Relaxed structures: P63/mmc Pm(0001) on Pm-3m TiTc(110)

5 cells of Pm(0001) on 4 of TiTc(110), with [1-100] along [001]; the film is strained by −2.6% and −4.6% in the plane and +5.3% along its normal. The learned potential PET-MAD placed the film on the substrate, for up to three pairs of terminations. DFT then relaxed up to 6 Å on each side of the interface, with the rest of the substrate held and the rest of the film rigid, and the same atoms of each slab alone.

The interface (Pm20Tc24Ti24), relaxed in r2SCAN+rVV10:
68
Lattice="-6.1761 0 0 -3.088 -8.7343 0 0 0 35.84" pbc="T T F"
Tc -7.718 -4.369 6.609
Tc -4.63 -4.369 6.609
Tc -4.63 -0.002 6.609
Tc -1.542 -0.002 6.609
Ti -6.174 -6.556 6.67
Ti -3.086 -6.556 6.67
Ti -6.174 -2.189 6.67
Ti -3.086 -2.189 6.67
Tc -7.717 -6.552 8.738
Tc -4.629 -6.552 8.738
Tc -4.629 -2.185 8.738
Tc -1.541 -2.185 8.738
Ti -6.172 -4.368 8.757
Ti -3.084 -4.368 8.757
Ti -6.172 -0.001 8.757
Ti -3.084 -0.001 8.757
Ti -6.178 -6.551 10.917
Ti -3.09 -6.551 10.917
Tc -4.632 -4.368 10.914
Tc -1.544 -4.368 10.914
Ti -6.178 -2.184 10.917
Ti -3.09 -2.184 10.917
Tc -4.632 -0.001 10.914
Tc -1.544 -0.001 10.914
Ti -3.09 -8.732 13.08
Tc -7.722 -6.552 13.094
Tc -4.636 -6.555 13.097
Ti -6.178 -4.371 13.072
Ti -3.091 -4.371 13.069
Tc -4.635 -2.183 13.09
Tc -1.548 -2.183 13.094
Ti -3.094 0.001 13.067
Ti -3.096 -2.174 15.236
Ti -6.183 -6.574 15.255
Ti -3.095 -6.539 15.274
Tc -4.641 -4.366 15.265
Tc -1.555 -4.367 15.268
Ti -6.181 -2.191 15.267
Tc -4.643 -0.003 15.283
Tc -1.553 -0.006 15.282
Ti -3.085 -8.713 17.313
Ti -6.201 -4.473 17.293
Ti -3.116 -4.247 17.313
Ti -3.081 -0.042 17.365
Tc -4.685 -6.569 17.526
Tc -7.802 -6.534 17.48
Tc -4.722 -2.195 17.471
Tc -1.574 -2.184 17.553
Pm -6.667 -7.042 19.991
Pm -3.585 -5.51 20.022
Pm -3.595 -1.927 20.017
Pm -6.733 -3.527 20.081
Pm -0.687 -0.154 20.212
Pm -7.739 -5.371 23.121
Pm -4.644 -3.626 23.106
Pm -4.636 -0.127 23.116
Pm -4.66 -7.088 23.167
Pm -1.568 -1.886 23.193
Pm -6.664 -7.118 26.088
Pm -3.575 -5.372 26.088
Pm -6.664 -3.625 26.088
Pm -3.575 -1.878 26.088
Pm -0.488 -0.131 26.088
Pm -2.577 -7.123 29.149
Pm -5.665 -5.376 29.149
Pm -2.577 -3.629 29.149
Pm -5.665 -1.883 29.149
Pm -2.577 -0.136 29.149

The strained slab of P63/mmc Pm(0001) alone (Pm20), relaxed in r2SCAN+rVV10:
20
Lattice="-6.1761 0 0 -3.088 -8.7343 0 0 0 23.04" pbc="T T F"
Pm -7.099 -7.073 7.201
Pm -0.953 -0.129 7.222
Pm -3.994 -1.88 7.428
Pm -7.088 -3.59 7.533
Pm -4.024 -5.36 7.587
Pm -5.152 -0.086 10.214
Pm -5.148 -7.184 10.25
Pm -1.974 -5.417 10.27
Pm -5.108 -3.596 10.317
Pm -2.04 -1.855 10.301
Pm -7.06 -7.12 13.287
Pm -3.972 -5.374 13.287
Pm -7.06 -3.627 13.287
Pm -3.972 -1.88 13.287
Pm -0.884 -0.133 13.287
Pm -2.974 -7.125 16.349
Pm -6.062 -5.378 16.349
Pm -2.974 -3.632 16.349
Pm -6.062 -1.885 16.349
Pm -2.974 -0.138 16.349
